Relaxed structures: Fm-3m HfO2(111) on Fm-3m CsH(100)

9 cells of HfO2(111) on 5 of CsH(100), with [1-21] along [001]; the film is strained by +2.3% and −1.5% in the plane and −0.3% along its normal. The learned potential PET-MAD placed the film on the substrate, for up to three pairs of terminations. DFT then relaxed up to 6 Å on each side of the interface, with the rest of the substrate held and the rest of the film rigid, and the same atoms of each slab alone.

The interface (30 Cs, 30 H, 63 Hf and 126 O atoms), relaxed in r2SCAN+rVV10:
249
Lattice="4.4652 4.4652 0 -13.3955 8.9303 0 0 0 51.2" pbc="T T F"
Cs -2.233 2.231 6.537
Cs 2.232 2.23 6.537
Cs -6.698 6.696 6.537
Cs -2.233 6.696 6.537
Cs -6.698 11.161 6.537
H -4.47 4.459 6.602
H -0.005 4.459 6.602
H 4.46 4.459 6.602
H -8.935 8.924 6.602
H -4.47 8.924 6.602
H -2.241 2.231 9.677
H 2.224 2.231 9.677
Cs -4.454 4.474 9.691
Cs 0.012 4.474 9.691
H -6.706 6.696 9.677
H -2.241 6.696 9.677
Cs -13.384 8.939 9.691
Cs -8.919 8.939 9.691
Cs -4.454 8.939 9.691
H -6.706 11.161 9.677
H 0 0 12.857
Cs -2.233 2.233 12.857
Cs 2.233 2.233 12.857
H -4.465 4.465 12.857
H 0 4.465 12.857
Cs -6.698 6.698 12.857
Cs -2.233 6.698 12.857
H -8.93 8.93 12.857
H -4.465 8.93 12.857
Cs -6.698 11.163 12.857
Cs 0 0 16.014
H -2.233 2.233 16.014
H 2.233 2.233 16.014
Cs -4.465 4.465 16.014
Cs 0 4.465 16.014
H -6.698 6.698 16.014
H -2.233 6.698 16.014
Cs -8.93 8.93 16.014
Cs -4.465 8.93 16.014
H -6.698 11.163 16.014
Cs -6.721 11.168 19.061
Cs -2.256 2.259 19.243
Cs 2.193 2.307 19.226
H -4.47 4.471 19.24
H -0.031 4.5 19.212
Cs -6.654 6.705 19.23
Cs -2.25 6.718 19.237
H -8.966 8.937 19.311
H -4.51 9.039 19.316
H -13.339 8.92 19.358
H -2.221 6.769 22.316
H -6.684 6.946 22.265
H -11.046 11.245 22.266
H -2.236 2.336 22.37
Cs -0.124 0.297 22.641
Cs -4.444 4.503 22.574
Cs -0.053 4.557 22.588
Cs -4.267 8.931 22.631
Cs -8.98 8.95 22.67
H -6.145 11.275 24.123
O 0.715 5.706 25.502
O -8.334 6.404 25.492
O -10.998 9.088 25.47
O -0.047 2.511 25.558
O -2.626 4.885 25.575
O -1.499 8.418 25.588
O -7.764 9.65 25.551
O 3.366 3.373 25.695
O -5.112 7.357 25.672
Hf -5.998 11.409 26.022
Hf -7.059 7.856 26.347
Hf -1.945 3.043 26.432
Hf 1.408 3.952 26.389
Hf -4.513 5.426 26.42
Hf -1.022 6.482 26.393
Hf -9.554 10.342 26.376
Hf -3.538 8.953 26.494
Hf -12.929 9.395 26.478
O 2.889 5.506 27.04
O -5.528 9.593 27.018
O -7.793 11.885 27.023
O -4 3.342 27.117
O -3.022 6.939 27.091
O 1.805 1.896 27.229
O -0.641 4.41 27.196
O -6.559 5.824 27.222
O -9.204 8.222 27.156
O -6.959 8.002 28.431
O -9.401 10.464 28.444
O 0.329 0.355 28.538
O 1.469 4.04 28.495
O -4.438 5.432 28.5
O -2.036 2.954 28.601
O -1.044 6.457 28.552
O -3.638 8.86 28.565
O -6.04 11.357 28.916
Hf 1.978 2.023 29.322
Hf -4.017 3.441 29.285
Hf -0.553 4.463 29.318
Hf 2.911 5.438 29.261
Hf -6.479 5.972 29.321
Hf -3.033 6.931 29.27
Hf -9.021 8.385 29.274
Hf -5.578 9.428 29.256
Hf -7.966 11.844 29.261
O -0.005 2.473 29.971
O 3.366 3.423 30.046
O -2.528 4.951 30.024
O 0.914 5.93 30.031
O -8.375 6.467 29.986
O -5.05 7.368 30.024
O -1.547 8.453 29.978
O -10.96 9.029 29.967
O -7.585 9.821 30.047
O -1.511 1.011 31.477
O 1.962 2.003 31.477
O -3.992 3.492 31.477
O -0.519 4.484 31.477
O -6.473 5.973 31.477
O -3 6.965 31.477
O -8.953 8.453 31.477
O -5.48 9.445 31.477
O -7.961 11.926 31.477
Hf -0.03 2.493 32.202
Hf 3.443 3.485 32.202
Hf -2.51 4.973 32.202
Hf 0.963 5.966 32.202
Hf -8.464 6.462 32.202
Hf -4.991 7.454 32.202
Hf -1.518 8.446 32.202
Hf -10.944 8.943 32.202
Hf -7.472 9.935 32.202
O 0.459 0.5 32.925
O -2.022 2.981 32.925
O 1.451 3.973 32.925
O -4.503 5.462 32.925
O -1.03 6.454 32.925
O -6.983 7.942 32.925
O -3.51 8.935 32.925
O -9.464 10.423 32.925
O -5.991 11.415 32.925
O -0.023 2.5 34.378
O 3.45 3.492 34.378
O -5.976 3.988 34.378
O -2.504 4.98 34.378
O 0.969 5.973 34.378
O -8.457 6.469 34.378
O -4.984 7.461 34.378
O -10.938 8.949 34.378
O -7.465 9.941 34.378
Hf 0.466 0.508 35.103
Hf -2.014 2.989 35.103
Hf 1.459 3.981 35.103
Hf -4.495 5.47 35.103
Hf -1.022 6.462 35.103
Hf -6.976 7.95 35.103
Hf -3.503 8.943 35.103
Hf -9.456 10.431 35.103
Hf -5.983 11.423 35.103
O 1.947 1.989 35.826
O -4.006 3.477 35.826
O -0.533 4.47 35.826
O 2.939 5.462 35.826
O -6.487 5.958 35.826
O -3.014 6.95 35.826
O -8.968 8.438 35.826
O -5.495 9.431 35.826
O -7.975 11.911 35.826
O 0.473 0.515 37.28
O -2.007 2.996 37.28
O 1.465 3.988 37.28
O -4.488 5.476 37.28
O -1.015 6.469 37.28
O -10.442 6.965 37.28
O -6.969 7.957 37.28
O -3.496 8.949 37.28
O -9.449 10.438 37.28
Hf 1.955 1.997 38.004
Hf -3.999 3.485 38.004
Hf -0.526 4.477 38.004
Hf 2.947 5.47 38.004
Hf -6.479 5.966 38.004
Hf -3.006 6.958 38.004
Hf -8.96 8.446 38.004
Hf -5.487 9.439 38.004
Hf -7.968 11.919 38.004
O -0.037 2.485 38.727
O 3.436 3.477 38.727
O -2.518 4.966 38.727
O 0.955 5.958 38.727
O -8.472 6.454 38.727
O -4.999 7.446 38.727
O -1.526 8.438 38.727
O -10.952 8.935 38.727
O -7.479 9.927 38.727
O -1.489 1.032 40.191
O 1.984 2.024 40.191
O -3.97 3.513 40.191
O -0.497 4.505 40.191
O -6.451 5.993 40.191
O -2.978 6.986 40.191
O -8.931 8.474 40.191
O -5.458 9.466 40.191
O -7.939 11.947 40.191
Hf 0.005 2.523 40.916
Hf 3.478 3.515 40.916
Hf -5.948 4.011 40.916
Hf -2.475 5.003 40.916
Hf 0.997 5.996 40.916
Hf -8.429 6.492 40.916
Hf -4.956 7.484 40.916
Hf -10.91 8.973 40.916
Hf -7.437 9.965 40.916
O 0.491 0.532 41.654
O -1.989 3.013 41.654
O 1.483 4.005 41.654
O -4.47 5.494 41.654
O -0.997 6.486 41.654
O -10.424 6.982 41.654
O -6.951 7.974 41.654
O -3.478 8.966 41.654
O -9.431 10.455 41.654
O 0.043 2.56 43.055
O 3.516 3.553 43.055
O -5.91 4.049 43.055
O -2.437 5.041 43.055
O 1.036 6.033 43.055
O -8.391 6.529 43.055
O -4.918 7.522 43.055
O -10.871 9.01 43.055
O -7.398 10.002 43.055
Hf 0.471 0.512 43.782
Hf -2.01 2.993 43.782
Hf 1.463 3.985 43.782
Hf -4.49 5.473 43.782
Hf -1.018 6.466 43.782
Hf -6.971 7.954 43.782
Hf -3.498 8.946 43.782
Hf -9.452 10.435 43.782
Hf -5.979 11.427 43.782
O -1.417 1.1 44.586
O 2.056 2.092 44.586
O -3.898 3.58 44.586
O -0.425 4.573 44.586
O -6.378 6.061 44.586
O -2.906 7.053 44.586
O -8.859 8.542 44.586
O -5.386 9.534 44.586
O -7.867 12.015 44.586

The strained slab of Fm-3m HfO2(111) alone (63 Hf and 126 O atoms), relaxed in r2SCAN+rVV10:
189
Lattice="4.4652 4.4652 0 -13.3955 8.9303 0 0 0 33.6" pbc="T T F"
O -0.063 2.477 7.331
O -2.592 4.918 7.347
O 0.829 5.828 7.337
O -8.481 6.439 7.326
O -5.143 7.312 7.338
O -1.562 8.384 7.346
O -10.965 8.928 7.317
O 3.298 3.344 7.361
O -7.617 9.795 7.365
Hf 1.417 3.955 8.101
Hf -4.511 5.451 8.121
Hf -1.038 6.456 8.13
Hf -7.011 7.91 8.099
Hf -9.504 10.389 8.101
Hf 0.474 0.52 8.171
Hf -2.001 3.003 8.166
Hf -10.443 6.969 8.17
Hf -3.49 8.963 8.171
O 2.922 5.451 8.816
O -3.08 6.939 8.845
O -5.502 9.42 8.811
O -7.979 11.914 8.808
O 1.848 1.895 8.92
O -4.028 3.405 8.858
O -0.626 4.41 8.901
O -6.562 5.867 8.91
O -9.07 8.343 8.921
O 1.465 4.001 10.231
O -6.958 7.968 10.228
O -9.435 10.458 10.224
O 0.405 0.454 10.303
O -2.039 2.952 10.3
O -4.492 5.454 10.251
O -1.049 6.464 10.26
O -3.549 8.914 10.305
O -6.045 11.363 10.302
Hf 1.944 1.993 11.022
Hf -4.024 3.464 10.999
Hf -0.544 4.465 11.019
Hf 2.912 5.44 10.986
Hf -6.495 5.954 11.022
Hf -3.035 6.935 10.994
Hf -8.968 8.443 11.022
Hf -5.522 9.408 10.984
Hf -8.003 11.889 10.982
O -0.025 2.493 11.717
O 3.392 3.443 11.75
O -2.527 4.957 11.73
O 0.919 5.937 11.738
O -8.466 6.474 11.713
O -5.029 7.412 11.741
O -1.535 8.44 11.726
O -10.941 8.95 11.704
O -7.521 9.889 11.751
O -1.504 1.024 13.197
O 1.969 2.017 13.197
O -3.985 3.505 13.197
O -0.512 4.497 13.197
O -6.465 5.986 13.197
O -2.992 6.978 13.197
O -8.946 8.466 13.197
O -5.473 9.459 13.197
O -7.954 11.939 13.197
Hf -0.022 2.506 13.922
Hf 3.45 3.498 13.922
Hf -5.976 3.994 13.922
Hf -2.503 4.987 13.922
Hf 0.97 5.979 13.922
Hf -8.457 6.475 13.922
Hf -4.984 7.467 13.922
Hf -10.937 8.956 13.922
Hf -7.464 9.948 13.922
O 0.466 0.514 14.645
O -2.015 2.994 14.645
O 1.458 3.986 14.645
O -4.495 5.475 14.645
O -1.022 6.467 14.645
O -6.976 7.955 14.645
O -3.503 8.948 14.645
O -9.457 10.436 14.645
O -5.984 11.428 14.645
O -0.016 2.513 16.098
O 3.457 3.505 16.098
O -5.969 4.001 16.098
O -2.496 4.993 16.098
O 0.976 5.986 16.098
O -8.45 6.482 16.098
O -4.977 7.474 16.098
O -10.931 8.962 16.098
O -7.458 9.955 16.098
Hf 0.474 0.522 16.823
Hf -2.007 3.002 16.823
Hf 1.466 3.994 16.823
Hf -4.488 5.483 16.823
Hf -1.015 6.475 16.823
Hf -10.441 6.971 16.823
Hf -6.968 7.963 16.823
Hf -3.495 8.956 16.823
Hf -9.449 10.444 16.823
O 1.954 2.002 17.546
O -3.999 3.49 17.546
O -0.526 4.483 17.546
O 2.947 5.475 17.546
O -6.48 5.971 17.546
O -3.007 6.963 17.546
O -8.96 8.452 17.546
O -5.488 9.444 17.546
O -7.968 11.925 17.546
O 0.48 0.528 19
O -2 3.009 19
O 1.473 4.001 19
O -4.481 5.489 19
O -1.008 6.482 19
O -10.434 6.978 19
O -6.962 7.97 19
O -3.489 8.962 19
O -9.442 10.451 19
Hf -1.511 1.018 19.724
Hf 1.962 2.01 19.724
Hf -3.991 3.498 19.724
Hf -0.519 4.49 19.724
Hf -6.472 5.979 19.724
Hf -2.999 6.971 19.724
Hf -8.953 8.46 19.724
Hf -5.48 9.452 19.724
Hf -7.961 11.932 19.724
O -0.03 2.498 20.447
O 3.443 3.49 20.447
O -2.511 4.979 20.447
O 0.962 5.971 20.447
O -8.464 6.467 20.447
O -4.992 7.459 20.447
O -1.519 8.452 20.447
O -10.945 8.948 20.447
O -7.472 9.94 20.447
O -1.482 1.045 21.912
O 1.991 2.038 21.912
O -3.963 3.526 21.912
O -0.49 4.518 21.912
O -6.444 6.007 21.912
O -2.971 6.999 21.912
O -8.924 8.487 21.912
O -5.451 9.479 21.912
O -7.932 11.96 21.912
Hf 0.012 2.536 22.636
Hf 3.485 3.528 22.636
Hf -5.941 4.024 22.636
Hf -2.468 5.016 22.636
Hf 1.005 6.009 22.636
Hf -8.422 6.505 22.636
Hf -4.949 7.497 22.636
Hf -10.902 8.986 22.636
Hf -7.429 9.978 22.636
O 0.498 0.545 23.374
O -1.982 3.026 23.374
O 1.491 4.018 23.374
O -4.463 5.507 23.374
O -0.99 6.499 23.374
O -10.416 6.995 23.374
O -6.944 7.987 23.374
O -3.471 8.98 23.374
O -9.424 10.468 23.374
O 0.051 2.573 24.775
O 3.523 3.566 24.775
O -5.903 4.062 24.775
O -2.43 5.054 24.775
O 1.043 6.046 24.775
O -8.384 6.543 24.775
O -4.911 7.535 24.775
O -10.864 9.023 24.775
O -7.391 10.015 24.775
Hf 0.478 0.525 25.502
Hf -2.003 3.006 25.502
Hf 1.47 3.998 25.502
Hf -4.483 5.487 25.502
Hf -1.01 6.479 25.502
Hf -10.437 6.975 25.502
Hf -6.964 7.967 25.502
Hf -3.491 8.959 25.502
Hf -9.445 10.448 25.502
O -1.41 1.113 26.306
O 2.063 2.105 26.306
O -3.89 3.594 26.306
O -0.418 4.586 26.306
O -6.371 6.074 26.306
O -2.898 7.066 26.306
O -8.852 8.555 26.306
O -5.379 9.547 26.306
O -7.86 12.028 26.306
